Relaxed structures from a DFT study of interstitial H near the interface of amorphous HfO2 on amorphous In2O3

They can include metastable forms and reference structures, such as a clean host or a free molecule. Learned potentials proposed many of the starting structures, and made any amorphous part.

A periodic cell (HHf40In52O158, charge +1), relaxed in r2SCAN:
251
Lattice="11 0 0 0 11 0 0 0 26.2338" pbc="T T T"
O 10.885 9.488 0.03
Hf 7.692 8.157 0.174
O 5.874 9.498 0.204
Hf 5.468 5.542 0.305
O 9.505 7.183 0.305
O 1.086 0.809 0.546
O 10.954 4.569 0.454
In 9.821 0.224 0.607
In 1.795 5.658 0.593
O 3.814 6.538 0.647
O 7.738 0.873 0.724
O 2.709 3.66 0.98
O 2.741 9.555 1.182
In 0.759 2.844 1.307
In 5.756 0.367 1.359
In 4.498 8.38 1.535
O 3.79 1.249 1.573
O 6.452 7.256 1.671
H 1.985 8.249 1.72
O 8.582 9.37 1.675
O 9.902 1.973 1.85
In 10.53 8.394 1.928
In 7.934 2.881 2.016
O 5.561 4.618 2.064
O 1.466 7.493 2.122
In 2.125 0.158 2.442
O 6.109 2.012 2.638
In 4.186 3.062 2.685
O 1.111 5.01 2.849
O 8.264 4.769 2.922
O 5.51 10.04 3.077
O 0.148 10.247 3.064
O 1.39 2.015 3.214
In 7.399 9.148 3.342
In 6.508 5.902 3.438
O 4.215 7.494 3.463
In 10.149 5.341 3.559
In 2.376 6.469 3.845
O 10.031 7.459 3.752
In 10.294 1.432 3.871
O 8.256 2.038 4.085
O 3.517 4.493 4.17
O 7.167 7.532 4.506
O 2.633 10.576 4.484
In 6.335 0.989 4.578
O 4.355 1.986 4.634
O 10.46 3.453 4.617
In 1.581 3.636 4.621
In 4.176 9.054 4.898
O 7.818 10.452 4.899
In 0.752 9.615 5.039
O 2.194 8.071 5.314
O 6.433 4.979 5.401
In 8.316 3.572 5.54
O 9.265 5.467 5.645
O 1.3 5.58 5.586
O 10.662 0.49 5.671
In 8.954 7.489 5.668
In 4.795 3.709 5.814
In 3.181 0.876 6.125
O 5.063 10.667 6.128
O 6.692 2.372 6.238
O 1.8 2.546 6.389
O 10.32 8.91 6.45
In 8.945 10.56 6.635
O 4.593 7.901 6.666
In 10.777 4.953 7.035
In 2.631 6.735 7.029
In 6.019 6.322 7.148
O 4.188 5.185 7.234
O 7.569 7.871 7.185
O 9.634 3.111 7.373
In 0.317 1.577 7.518
O 4.189 2.33 7.451
O 1.857 10.886 7.583
In 5.979 1.361 7.893
In 5.705 9.313 7.901
O 1.589 5.033 8.147
O 7.373 10.749 8.054
O 10.085 6.486 8.288
O 10.09 0.103 8.371
In 2.968 3.602 8.557
O 7.287 5.125 8.583
O 1.681 7.708 8.587
In 0.345 9.272 8.575
O 4.683 10.939 8.997
In 8.263 7.158 9.092
O 5.939 7.614 9.116
O 1.499 2.153 9.342
In 8.687 3.473 9.32
In 2.641 0.328 9.594
O 6.617 2.365 9.612
In 0.702 6.066 9.724
O 9.546 8.856 9.69
O 10.459 4.335 9.906
In 8.606 10.796 9.989
O 4.046 4.175 10.191
In 6.037 4.476 10.18
O 1.326 9.976 10.437
O 9.32 1.797 10.612
O 6.667 9.988 10.813
In 5.567 0.79 10.877
In 0.346 2.884 11.076
O 7.918 7.29 11.186
O 3.562 7.42 11.248
In 5.675 7.985 11.173
O 3.588 1.111 11.329
O 7.842 4.256 11.284
O 1.654 4.736 11.512
O 0.449 7.153 11.452
O 5.732 5.881 11.741
In 9.68 8.268 11.817
In 1.992 8.599 11.862
In 3.647 5.409 11.964
O 9.029 10.286 12.056
In 8.276 2.579 12.419
O 6.73 1.176 12.502
O 0.96 1.599 12.73
In 7.674 5.844 12.745
O 10.226 3.681 12.851
In 3.041 2.221 13.032
In 0.227 5.508 12.956
O 4.441 3.696 13.117
O 5.829 8.673 13.188
In 7.199 10.248 13.232
O 0.208 9.051 13.292
In 10.494 10.999 13.317
O 9.5 6.787 13.41
O 3.12 9.07 13.552
O 9.273 1.574 14.008
O 7.204 3.498 14.156
O 1.59 3.954 14.222
O 3.977 6.088 14.165
O 3.654 1.012 14.6
Hf 0.125 2.666 14.599
O 6.714 6.028 14.578
O 0.784 6.45 14.747
Hf 4.526 8.098 14.72
O 8.74 9.298 14.672
Hf 5.396 4.327 14.8
In 2.246 10.43 14.828
O 6.898 0.363 15.146
O 0.508 0.556 15.131
Hf 10.443 8.037 15.124
Hf 2.432 5.519 15.528
Hf 7.941 2.22 15.605
O 9.688 3.656 15.642
O 1.201 8.835 15.73
O 6.18 8.433 15.845
O 3.59 3.863 15.931
O 3.866 9.76 16.084
Hf 4.93 0.629 16.191
O 5.904 2.617 16.251
O 9.238 6.546 16.274
O 3.348 7.192 16.339
Hf 7.154 6.84 16.441
Hf 8.082 10.081 16.477
O 9.141 0.84 16.583
O 0.895 2.46 16.603
O 5.704 5.365 16.707
O 10.048 9.378 16.893
Hf 9.407 4.749 17.289
Hf 0.095 0.769 17.387
O 1.748 5.072 17.384
Hf 2.277 8.53 17.392
O 8.047 3.244 17.465
O 6.252 10.721 17.475
O 3.669 1.179 17.627
Hf 2.578 3.131 17.644
O 7.835 8.372 17.769
O 1.534 10.425 17.872
Hf 6.247 3.994 17.998
O 7.656 5.622 18.25
O 0.669 7.497 18.158
O 4.405 3.451 18.56
O 10.616 4.454 18.8
Hf 9.907 8.615 18.794
O 8.486 10.38 18.813
O 10.09 1.55 19.034
O 1.504 1.675 18.953
Hf 6.575 9.669 19.114
O 3.171 9.032 19.222
Hf 2.929 0.154 19.365
Hf 1.22 5.826 19.379
O 5.844 7.832 19.407
O 2.135 3.891 19.648
O 3.167 6.249 19.61
O 9.087 7.167 19.905
O 4.97 10.726 19.897
Hf 0.247 2.922 20.127
O 6.147 4.464 20.089
Hf 7.16 6.392 20.214
O 10.509 9.867 20.245
Hf 8.954 0.584 20.418
Hf 4.093 3.676 20.524
Hf 4.035 7.662 20.538
O 7.22 1.782 20.589
O 0.545 7.389 20.693
O 3.672 1.704 20.788
O 7.193 10.221 21.052
O 0.295 4.893 21.207
O 1.939 10.734 21.213
O 9.598 2.468 21.339
O 8.438 5.122 21.307
Hf 5.632 0.768 21.517
O 5.49 6.629 21.551
Hf 0.855 9.082 21.735
Hf 7.463 3.471 21.824
Hf 9.918 6.513 21.842
O 1.098 2.446 22.003
O 3.207 4.717 22.008
O 7.82 7.577 21.994
O 5.387 2.842 22.148
O 2.804 8.037 22.09
O 9.349 0.094 22.363
O 10.029 8.499 22.652
O 4.272 10.909 22.718
Hf 2.492 1.045 22.807
Hf 8.06 9.536 22.866
Hf 1.332 4.426 23.033
O 6.487 4.747 23.229
Hf 10.26 1.754 23.266
O 0.635 6.421 23.261
Hf 6.529 6.766 23.388
O 6.802 0.293 23.502
O 8.248 2.754 23.499
Hf 4.465 4.372 23.618
O 6.185 8.796 23.652
O 0.844 0.548 23.82
O 3.018 2.796 23.816
O 1.156 8.989 23.849
O 9.184 6.264 23.92
O 10.789 3.608 24.04
Hf 2.644 7.282 24.044
O 4.603 6.397 24.07
O 2.508 5.203 24.537
Hf 5.049 10.287 24.517
Hf 10.479 7.838 24.703
O 8.606 9.009 24.797
O 3.163 0.402 24.879
O 3.53 8.905 24.919
O 9.384 1.081 24.997
Hf 7.46 1.741 25.071
In 9.398 4.692 25.302
O 4.965 3.892 25.534
O 6.886 6.541 25.46
Hf 1.79 10.07 25.53
O 5.502 1.134 25.553
O 1.283 7.335 25.655
In 3.57 2.227 25.861
O 7.871 3.538 26.156

A periodic cell (HHf40In52O158, charge -1), relaxed in r2SCAN:
251
Lattice="11 0 0 0 11 0 0 0 26.2338" pbc="T T T"
O 7.744 3.765 0.036
O 9.592 7.147 0.214
Hf 7.668 8.099 0.237
O 5.862 9.321 0.315
O 0.032 4.612 0.41
Hf 5.879 5.247 0.362
In 1.962 5.612 0.401
O 4.128 6.22 0.425
In 9.781 0.216 0.583
O 1.004 0.717 0.625
O 7.65 0.906 0.725
O 2.701 3.615 0.95
O 2.984 9.751 1.152
In 4.111 8.062 1.321
H 0.743 9.377 1.304
In 5.651 0.214 1.424
In 0.742 2.932 1.464
O 3.751 1.252 1.623
O 6.78 6.865 1.599
O 8.71 9.361 1.594
In 10.84 8.018 1.811
O 9.895 1.98 1.884
O 1.897 7.096 1.962
In 7.895 2.776 2.093
O 5.621 4.47 2.187
In 2.078 0.112 2.49
O 6.085 1.886 2.682
In 4.188 2.988 2.737
O 0.994 4.72 2.948
O 8.21 4.573 3.232
O 1.428 1.975 3.297
In 7.647 9.223 3.337
O 5.715 10.114 3.317
O 0.156 10.403 3.347
O 4.435 7.371 3.372
In 6.423 5.947 3.494
In 10.134 5.249 3.652
O 10.155 7.363 3.675
In 2.436 6.328 3.791
In 10.322 1.334 3.941
O 8.275 1.872 4.108
O 3.51 4.455 4.202
O 7.305 7.569 4.433
O 2.776 10.527 4.532
In 6.368 0.889 4.612
O 4.37 1.976 4.704
In 1.571 3.562 4.711
O 10.43 3.351 4.809
In 4.327 8.998 4.784
O 7.945 10.357 5.029
In 0.885 9.623 5.146
O 2.306 7.995 5.208
In 8.292 3.572 5.424
O 6.397 5.04 5.453
O 1.297 5.558 5.597
O 9.259 5.481 5.697
In 9.012 7.514 5.656
O 10.737 0.518 5.835
In 4.82 3.698 5.847
In 3.252 0.846 6.176
O 6.721 2.402 6.227
O 5.17 10.704 6.215
O 1.885 2.547 6.501
O 10.419 8.866 6.494
O 4.662 7.914 6.607
In 9.055 10.546 6.724
In 10.766 4.918 7.045
In 2.634 6.716 6.975
In 6.031 6.33 7.177
O 7.614 7.869 7.192
O 4.18 5.192 7.259
O 4.256 2.327 7.51
O 9.665 3.095 7.479
In 0.343 1.6 7.589
O 1.927 10.855 7.617
In 6.049 1.352 7.882
In 5.765 9.322 7.865
O 7.45 10.758 8.118
O 1.575 5.004 8.162
O 10.106 6.46 8.319
O 10.176 0.078 8.48
In 2.979 3.596 8.546
O 7.29 5.144 8.617
O 1.728 7.685 8.569
In 0.401 9.254 8.62
O 4.736 10.932 9.029
In 8.289 7.153 9.097
O 5.947 7.642 9.112
O 1.527 2.145 9.395
In 8.706 3.495 9.351
In 2.691 0.322 9.61
O 6.646 2.371 9.62
In 0.725 6.061 9.726
O 9.577 8.836 9.715
O 10.449 4.376 10.017
In 8.645 10.797 10.02
O 4.045 4.177 10.198
In 6.035 4.468 10.187
O 1.373 9.97 10.458
O 9.341 1.807 10.651
In 5.596 0.803 10.87
O 6.692 9.992 10.874
In 0.355 2.88 11.099
O 7.919 7.296 11.193
In 5.687 8 11.17
O 3.617 1.112 11.349
O 7.834 4.265 11.303
O 3.574 7.437 11.262
O 1.677 4.731 11.544
O 0.471 7.154 11.458
O 5.735 5.893 11.738
In 9.689 8.264 11.824
In 2 8.601 11.891
In 3.656 5.425 11.962
O 9.041 10.289 12.074
In 8.282 2.593 12.429
O 6.73 1.2 12.514
O 0.968 1.605 12.752
In 7.669 5.854 12.755
O 10.225 3.689 12.875
In 3.045 2.246 13.019
In 0.224 5.514 12.953
O 4.445 3.716 13.122
O 5.829 8.677 13.195
In 7.192 10.261 13.225
In 10.484 0.003 13.348
O 0.204 9.056 13.291
O 9.498 6.796 13.413
O 3.125 9.112 13.56
O 9.265 1.587 14.02
O 7.203 3.541 14.155
O 1.577 3.977 14.235
O 3.978 6.112 14.16
O 3.65 1.049 14.598
Hf 0.117 2.682 14.611
O 6.709 6.066 14.585
O 0.782 6.482 14.732
Hf 4.522 8.125 14.721
O 8.746 9.328 14.678
Hf 5.386 4.364 14.804
In 2.245 10.474 14.833
O 6.89 0.389 15.141
O 0.497 0.578 15.142
Hf 10.44 8.059 15.133
Hf 2.422 5.543 15.519
Hf 7.926 2.252 15.603
O 9.672 3.679 15.638
O 1.195 8.873 15.707
O 6.164 8.472 15.85
O 3.583 3.896 15.924
O 3.861 9.795 16.08
Hf 4.922 0.663 16.189
O 5.889 2.649 16.238
O 9.228 6.579 16.26
O 3.335 7.222 16.326
Hf 7.143 6.883 16.45
Hf 8.082 10.123 16.482
O 9.125 0.887 16.588
O 0.874 2.483 16.604
O 5.684 5.405 16.705
O 10.059 9.453 16.901
Hf 9.384 4.782 17.277
Hf 0.07 0.796 17.409
O 1.715 5.095 17.353
Hf 2.259 8.559 17.375
O 8.025 3.273 17.458
O 6.245 10.774 17.478
O 3.655 1.219 17.614
Hf 2.553 3.165 17.645
O 7.857 8.421 17.735
O 1.52 10.46 17.853
Hf 6.227 4.029 17.994
O 0.642 7.524 18.098
O 7.644 5.654 18.229
O 4.382 3.496 18.54
O 10.592 4.494 18.776
Hf 9.916 8.668 18.807
O 8.468 10.425 18.813
O 1.479 1.712 18.945
O 10.06 1.599 19.043
Hf 6.562 9.709 19.11
O 3.159 9.087 19.165
O 5.839 7.863 19.288
Hf 2.916 0.192 19.356
Hf 1.19 5.867 19.351
O 3.129 6.311 19.525
O 2.112 3.935 19.621
O 9.042 7.243 19.881
O 4.942 10.719 19.917
Hf 0.221 2.967 20.13
O 6.127 4.482 20.068
Hf 7.138 6.432 20.201
O 10.493 9.956 20.232
Hf 8.914 0.635 20.432
Hf 4.039 7.706 20.449
Hf 4.082 3.694 20.519
O 7.17 1.821 20.589
O 0.492 7.454 20.61
O 3.685 1.73 20.733
O 7.161 10.269 21.039
O 0.267 4.946 21.169
O 8.429 5.153 21.242
O 1.927 10.794 21.181
O 9.548 2.527 21.347
O 5.477 6.688 21.432
Hf 5.587 0.799 21.538
Hf 0.861 9.13 21.693
Hf 7.421 3.527 21.809
Hf 9.88 6.559 21.821
O 1.099 2.534 21.957
O 3.175 4.716 21.984
O 7.783 7.608 21.965
O 2.804 8.09 21.969
O 5.346 2.872 22.149
O 9.257 0.162 22.382
O 10.008 8.574 22.596
Hf 2.395 1.072 22.842
O 4.22 10.986 22.758
Hf 7.995 9.586 22.864
Hf 1.293 4.461 22.993
O 6.416 4.843 23.124
O 0.679 6.496 23.17
Hf 10.144 1.836 23.307
Hf 6.443 6.863 23.362
O 6.76 0.349 23.549
O 8.105 2.833 23.528
O 6.024 8.884 23.477
Hf 4.435 4.405 23.622
O 0.708 0.673 23.748
O 1.26 9.069 23.721
O 2.977 2.809 23.833
O 9.231 6.267 23.834
O 4.506 6.458 23.828
Hf 2.614 7.344 23.922
O 10.727 3.701 23.996
O 2.478 5.247 24.508
Hf 4.941 10.255 24.53
Hf 10.459 7.951 24.606
O 8.375 8.817 24.693
O 3.002 0.34 24.87
O 3.537 8.827 24.982
O 9.265 1.269 25.056
Hf 7.311 1.806 25.101
O 6.879 6.538 25.346
O 5.082 3.738 25.442
In 9.421 4.828 25.357
O 5.402 1.008 25.62
O 1.291 7.495 25.61
O 10.626 9.726 25.584
Hf 1.693 9.973 25.666
In 3.52 2.157 25.871

A periodic cell (HHf40In52O158, charge -1), relaxed in r2SCAN:
251
Lattice="11 0 0 0 11 0 0 0 26.2338" pbc="T T T"
O 6.16 9.709 0.048
Hf 5.225 5.689 0.137
O 3.376 6.366 0.258
O 9.568 7.247 0.287
Hf 7.688 8.252 0.277
O 1.024 0.869 0.5
O 10.766 4.511 0.491
In 9.761 0.22 0.612
O 7.69 0.994 0.745
In 1.486 5.668 0.79
O 2.606 3.663 0.962
H 5.29 7.681 0.951
O 2.675 9.826 1.07
In 0.696 2.815 1.301
In 5.723 0.387 1.369
In 3.656 8.107 1.456
O 3.774 1.321 1.573
O 8.776 9.576 1.659
O 9.874 1.957 1.879
In 10.685 8.446 1.897
In 7.922 2.896 1.965
O 5.361 4.941 1.98
O 7.206 7.451 2.036
O 1.599 7.465 2.166
In 2.13 0.23 2.479
O 6.048 2.19 2.568
In 4.169 3.181 2.627
O 0.967 4.97 2.879
O 8.123 4.684 3.138
O 0.225 10.258 3.119
O 1.321 2.021 3.248
O 5.693 10.277 3.238
In 7.511 9.136 3.325
In 6.39 6.085 3.432
O 4.224 7.451 3.477
In 10.037 5.402 3.565
O 9.959 7.52 3.721
In 10.239 1.398 3.893
In 2.307 6.477 3.911
O 8.208 1.97 4.023
O 3.425 4.509 4.161
In 6.338 0.969 4.516
O 2.721 10.557 4.487
O 4.339 2.012 4.613
In 1.499 3.633 4.628
O 10.364 3.465 4.654
O 6.975 7.662 4.707
In 4.311 9.053 4.87
O 7.96 10.424 4.921
In 0.817 9.636 5.08
In 8.203 3.662 5.328
O 6.343 5.036 5.366
O 2.232 8.082 5.365
O 1.246 5.591 5.6
O 10.723 0.511 5.7
O 9.192 5.542 5.662
In 8.893 7.583 5.655
In 4.753 3.724 5.784
In 3.215 0.888 6.109
O 6.69 2.419 6.177
O 5.123 10.706 6.176
O 1.828 2.571 6.399
O 10.366 8.905 6.481
O 4.603 7.94 6.693
In 8.999 10.579 6.665
In 10.716 4.965 7.01
In 6.031 6.367 7.091
In 2.631 6.753 7.052
O 4.173 5.21 7.228
O 7.591 7.931 7.262
O 9.683 3.111 7.427
In 0.336 1.609 7.529
O 4.209 2.346 7.452
O 1.892 10.903 7.585
In 6.013 1.377 7.832
In 5.748 9.332 7.915
O 1.554 5.026 8.142
O 7.416 10.788 8.089
O 10.079 6.468 8.325
O 10.137 0.106 8.403
In 2.967 3.622 8.526
O 7.287 5.154 8.567
O 1.692 7.705 8.627
In 0.362 9.273 8.583
O 4.715 10.964 9.004
In 8.263 7.153 9.113
O 5.923 7.626 9.136
In 8.703 3.48 9.312
O 1.517 2.164 9.358
In 2.668 0.339 9.586
O 6.633 2.384 9.574
In 0.692 6.054 9.725
O 9.569 8.853 9.715
O 10.432 4.363 10.013
In 8.629 10.795 9.996
In 6.037 4.49 10.142
O 4.048 4.176 10.174
O 1.353 9.986 10.445
O 9.333 1.794 10.624
In 5.593 0.818 10.844
O 6.678 9.994 10.841
In 0.358 2.869 11.084
O 7.918 7.296 11.203
In 5.671 7.986 11.178
O 3.61 1.107 11.335
O 7.829 4.249 11.28
O 3.566 7.407 11.262
O 1.672 4.711 11.535
O 0.465 7.141 11.462
O 5.735 5.873 11.73
In 9.692 8.255 11.827
In 2 8.593 11.857
In 3.659 5.391 11.958
O 9.038 10.276 12.066
In 8.291 2.58 12.416
O 6.735 1.189 12.491
O 0.965 1.579 12.736
In 7.674 5.833 12.737
O 10.233 3.662 12.873
In 0.228 5.49 12.948
In 3.049 2.203 13.035
O 4.453 3.676 13.114
O 5.832 8.664 13.193
In 7.194 10.248 13.209
O 0.219 9.035 13.3
In 10.504 10.982 13.321
O 9.506 6.767 13.408
O 3.123 9.055 13.555
O 9.277 1.554 14.007
O 7.219 3.486 14.157
O 1.599 3.921 14.229
O 3.987 6.068 14.158
O 3.654 0.987 14.602
Hf 0.129 2.641 14.607
O 6.721 6.012 14.57
O 0.792 6.425 14.739
Hf 4.529 8.078 14.718
O 8.753 9.271 14.676
Hf 5.405 4.307 14.795
In 2.252 10.401 14.847
O 6.907 0.339 15.132
O 0.511 0.524 15.134
Hf 10.457 8.019 15.133
Hf 2.44 5.493 15.519
Hf 7.946 2.197 15.6
O 9.693 3.634 15.643
O 1.221 8.797 15.743
O 6.178 8.409 15.841
O 3.602 3.839 15.916
O 3.881 9.733 16.085
Hf 4.936 0.607 16.192
O 5.911 2.593 16.236
O 9.246 6.532 16.264
O 3.36 7.165 16.336
Hf 7.162 6.824 16.438
Hf 8.091 10.061 16.475
O 9.147 0.822 16.575
O 0.898 2.421 16.602
O 5.708 5.348 16.695
O 10.066 9.375 16.898
Hf 9.4 4.735 17.283
Hf 0.101 0.724 17.392
O 1.755 5.043 17.36
Hf 2.297 8.488 17.418
O 8.047 3.221 17.459
O 6.265 10.705 17.466
O 3.67 1.148 17.618
Hf 2.582 3.094 17.63
O 7.834 8.355 17.749
O 1.557 10.385 17.863
Hf 6.257 3.982 17.993
O 0.67 7.466 18.139
O 7.656 5.609 18.24
O 4.42 3.413 18.525
O 10.622 4.423 18.76
Hf 9.929 8.601 18.808
O 8.494 10.355 18.801
O 1.506 1.629 18.945
O 10.088 1.529 19.015
Hf 6.578 9.645 19.113
O 3.175 9 19.253
Hf 2.937 0.11 19.381
Hf 1.228 5.798 19.363
O 5.836 7.816 19.426
O 2.146 3.855 19.6
O 3.159 6.265 19.576
O 9.067 7.167 19.883
O 4.985 10.712 19.882
Hf 0.252 2.892 20.105
O 6.141 4.451 20.07
Hf 7.139 6.383 20.242
O 10.53 9.862 20.234
Hf 8.956 0.565 20.409
Hf 4.119 3.607 20.495
O 7.228 1.766 20.563
Hf 4.034 7.615 20.602
O 0.54 7.375 20.666
O 3.659 1.658 20.791
O 7.207 10.209 21.029
O 0.303 4.879 21.133
O 1.951 10.684 21.213
O 9.597 2.458 21.321
O 8.45 5.096 21.271
Hf 5.657 0.726 21.537
O 5.501 6.608 21.593
Hf 7.479 3.448 21.808
Hf 9.892 6.518 21.828
Hf 0.885 9.03 21.758
O 3.227 4.681 21.895
O 1.091 2.418 21.966
O 7.825 7.56 21.972
O 5.407 2.814 22.115
O 2.799 7.944 22.155
O 9.346 0.095 22.351
O 10.027 8.503 22.611
O 4.283 10.868 22.697
Hf 2.53 1.037 22.784
Hf 8.056 9.535 22.879
Hf 1.311 4.422 22.953
O 6.505 4.743 23.198
O 0.498 6.362 23.243
Hf 10.25 1.74 23.267
O 6.799 0.296 23.463
O 8.257 2.758 23.49
Hf 4.455 4.388 23.546
Hf 6.643 6.748 23.474
O 6.174 8.782 23.592
O 0.851 0.539 23.802
O 3.032 2.796 23.751
O 9.011 6.275 23.884
O 1.174 8.947 23.861
O 10.79 3.606 24.011
O 4.692 6.376 24.173
Hf 2.638 7.258 24.2
O 2.548 5.194 24.308
Hf 5.077 10.263 24.56
Hf 10.434 7.862 24.706
O 3.182 0.448 24.81
O 8.616 9.014 24.764
O 9.355 1.061 24.982
O 3.532 8.915 25.013
Hf 7.425 1.755 25.077
In 9.341 4.692 25.222
O 5.47 1.192 25.52
O 4.922 3.922 25.479
Hf 1.733 10.206 25.474
O 6.873 6.611 25.574
O 1.145 7.213 25.633
In 3.551 2.266 25.839
O 7.858 3.545 26.114
O 10.903 9.519 26.188

A periodic cell (HHf40In52O158, charge -1), relaxed in r2SCAN:
251
Lattice="11 0 0 0 11 0 0 0 26.2338" pbc="T T T"
Hf 7.687 8.214 0.149
O 9.465 7.211 0.248
O 5.838 9.536 0.23
Hf 5.684 5.439 0.301
O 4.064 6.529 0.268
O 10.979 4.581 0.382
In 9.785 0.291 0.561
O 1.058 0.78 0.593
In 1.816 5.665 0.563
O 7.678 1.014 0.682
O 2.667 3.58 0.98
O 2.69 9.517 1.21
In 4.398 8.285 1.316
In 5.747 0.392 1.4
In 0.707 2.883 1.455
O 8.594 9.555 1.532
O 3.766 1.209 1.607
O 6.586 7.261 1.657
O 9.879 1.948 1.894
In 10.543 8.54 1.889
In 7.927 2.896 1.99
O 5.48 4.706 2.129
H 2.863 5.745 2.077
O 0.688 6.953 2.42
In 2.135 0.107 2.501
O 6.074 2.111 2.601
In 4.152 3.059 2.692
O 0.634 4.409 2.977
O 8.188 4.745 3.083
O 0.19 10.185 3.144
O 5.718 10.209 3.197
In 10.078 5.703 3.273
O 4.257 7.518 3.307
In 7.554 9.118 3.309
O 1.325 1.85 3.355
In 6.293 6.073 3.48
O 9.318 7.751 3.561
In 2.345 6.402 3.69
In 10.257 1.369 3.967
O 8.239 1.981 3.981
O 3.442 4.391 4.208
O 2.739 10.502 4.528
In 6.38 0.925 4.556
O 4.406 1.92 4.646
O 6.755 7.731 4.631
In 1.482 3.538 4.678
In 4.364 8.986 4.829
O 7.968 10.427 4.916
In 0.841 9.576 5.104
O 10.368 3.197 5.208
In 8.22 3.728 5.193
O 2.255 7.994 5.172
O 6.379 5.042 5.404
O 9.312 5.604 5.438
O 1.277 5.577 5.467
In 8.741 7.567 5.61
O 10.751 0.395 5.742
In 4.802 3.661 5.793
In 3.266 0.826 6.146
O 6.774 2.412 6.183
O 5.146 10.621 6.154
O 10.316 8.801 6.442
O 1.915 2.523 6.463
O 4.532 7.892 6.7
In 9.004 10.514 6.684
In 10.725 4.825 6.793
In 2.586 6.681 6.873
O 4.112 5.157 7.167
In 5.919 6.323 7.214
O 7.515 7.899 7.22
In 0.325 1.617 7.521
O 4.279 2.318 7.473
O 1.905 10.865 7.609
O 9.84 3.138 7.778
In 6.114 1.442 7.916
In 5.678 9.361 7.897
O 1.481 4.978 8.055
O 7.428 10.77 8.105
O 10.138 0.092 8.418
O 9.796 5.997 8.425
O 1.551 7.671 8.38
In 2.95 3.606 8.484
O 7.181 5.175 8.617
In 0.433 9.376 8.552
O 4.72 10.957 9.015
In 8.17 7.215 9.099
O 5.915 7.687 9.144
O 1.526 2.139 9.359
In 9.012 3.991 9.44
In 0.617 6.154 9.516
In 2.708 0.353 9.612
O 9.624 8.784 9.639
O 6.516 2.303 9.746
In 8.648 10.842 10.021
O 4.038 4.343 10.057
In 6.055 4.351 10.197
O 1.437 9.917 10.403
O 10.713 4.547 10.54
O 9.413 1.837 10.641
In 5.541 0.789 10.934
O 6.688 9.997 10.875
In 0.41 2.649 11.146
O 7.951 7.304 11.2
In 5.711 7.974 11.21
O 7.927 4.265 11.265
O 3.619 7.382 11.293
O 3.568 1.147 11.382
O 0.625 7.043 11.379
O 5.806 5.841 11.728
In 9.789 8.209 11.721
O 1.983 4.168 11.903
In 2.052 8.574 11.878
In 3.736 5.366 11.955
O 9.065 10.215 12.057
In 8.346 2.549 12.403
O 6.777 1.183 12.52
In 0.294 5.317 12.714
In 7.719 5.819 12.745
O 0.94 1.424 12.848
In 2.97 2.389 13.042
O 10.264 3.549 12.97
O 4.59 3.669 13.124
O 5.869 8.659 13.224
O 0.249 8.963 13.191
In 7.215 10.253 13.213
O 9.595 6.707 13.302
In 10.413 10.854 13.5
O 3.141 9.081 13.572
O 9.231 1.495 14.047
O 7.279 3.556 14.121
O 4.053 6.067 14.179
O 1.626 3.803 14.423
O 0.913 6.365 14.482
O 3.641 1.066 14.594
O 6.811 6.063 14.586
Hf 0.125 2.571 14.672
Hf 4.54 8.096 14.745
Hf 5.455 4.355 14.787
O 8.925 9.297 14.765
In 2.252 10.467 14.812
Hf 10.525 7.817 14.943
O 6.921 0.332 15.146
O 0.487 0.486 15.236
Hf 2.464 5.475 15.494
Hf 7.939 2.242 15.585
O 9.685 3.625 15.664
O 1.121 8.783 15.689
O 6.171 8.425 15.886
O 3.661 3.891 15.962
O 3.86 9.773 16.065
Hf 4.934 0.656 16.155
O 5.92 2.636 16.207
O 9.334 6.531 16.215
O 3.328 7.203 16.308
Hf 7.218 6.88 16.436
Hf 8.17 10.146 16.535
O 9.117 0.942 16.626
O 0.874 2.424 16.68
O 5.742 5.428 16.701
O 10.17 9.74 17.167
Hf 9.422 4.737 17.278
O 1.722 5.084 17.34
Hf 2.267 8.55 17.346
Hf 0.068 0.699 17.467
O 8.024 3.276 17.47
O 6.257 10.733 17.459
O 3.697 1.216 17.616
Hf 2.57 3.121 17.622
O 7.987 8.408 17.721
O 1.656 10.459 17.812
Hf 6.242 4.042 17.985
O 0.671 7.516 18.139
O 7.699 5.665 18.228
O 4.409 3.481 18.547
O 10.609 4.48 18.804
Hf 9.987 8.665 18.862
O 8.412 10.442 18.887
O 1.499 1.645 19.011
O 10.068 1.586 19.073
Hf 6.545 9.717 19.118
O 3.186 9.028 19.181
O 5.862 7.855 19.316
Hf 2.942 0.165 19.351
Hf 1.214 5.846 19.354
O 2.122 3.901 19.603
O 3.163 6.246 19.597
O 9.08 7.221 19.928
O 4.958 10.753 19.902
Hf 0.244 2.943 20.124
O 6.16 4.502 20.063
Hf 7.178 6.439 20.176
O 10.533 9.954 20.276
Hf 8.904 0.653 20.442
Hf 4.09 3.704 20.504
Hf 4.03 7.682 20.496
O 7.185 1.842 20.598
O 0.528 7.462 20.644
O 3.686 1.739 20.77
O 7.13 10.276 21.089
O 0.304 4.954 21.187
O 1.971 10.75 21.211
O 9.564 2.547 21.347
O 8.433 5.181 21.304
Hf 5.605 0.817 21.531
O 5.516 6.68 21.451
Hf 7.443 3.54 21.817
Hf 9.918 6.566 21.837
Hf 0.887 9.115 21.757
O 1.086 2.497 21.984
O 3.18 4.721 21.977
O 7.809 7.644 21.993
O 2.813 8.079 22.055
O 5.368 2.9 22.151
O 9.294 0.165 22.377
O 10.04 8.556 22.644
O 4.252 10.964 22.733
Hf 2.443 1.075 22.817
Hf 8.049 9.585 22.869
Hf 1.325 4.472 23.016
O 6.457 4.818 23.208
O 0.684 6.494 23.231
Hf 10.217 1.83 23.266
Hf 6.462 6.841 23.334
O 6.775 0.38 23.532
O 8.199 2.856 23.512
Hf 4.437 4.408 23.606
O 6.168 8.873 23.647
O 0.769 0.611 23.771
O 2.992 2.821 23.81
O 4.531 6.461 23.819
O 9.242 6.314 23.887
O 1.189 9.037 23.858
O 10.754 3.688 23.988
Hf 2.647 7.318 24.044
O 2.503 5.232 24.528
Hf 5.017 10.34 24.527
Hf 10.481 7.893 24.696
O 8.613 9.074 24.769
O 3.09 0.407 24.87
O 9.32 1.215 25.002
O 3.554 8.924 24.956
Hf 7.367 1.838 25.055
In 9.401 4.774 25.301
O 6.88 6.626 25.37
O 4.977 3.882 25.497
O 5.433 1.162 25.565
Hf 1.793 10.048 25.631
O 1.305 7.395 25.696
In 3.507 2.217 25.871
O 7.758 3.748 26.185
O 10.846 9.527 26.201
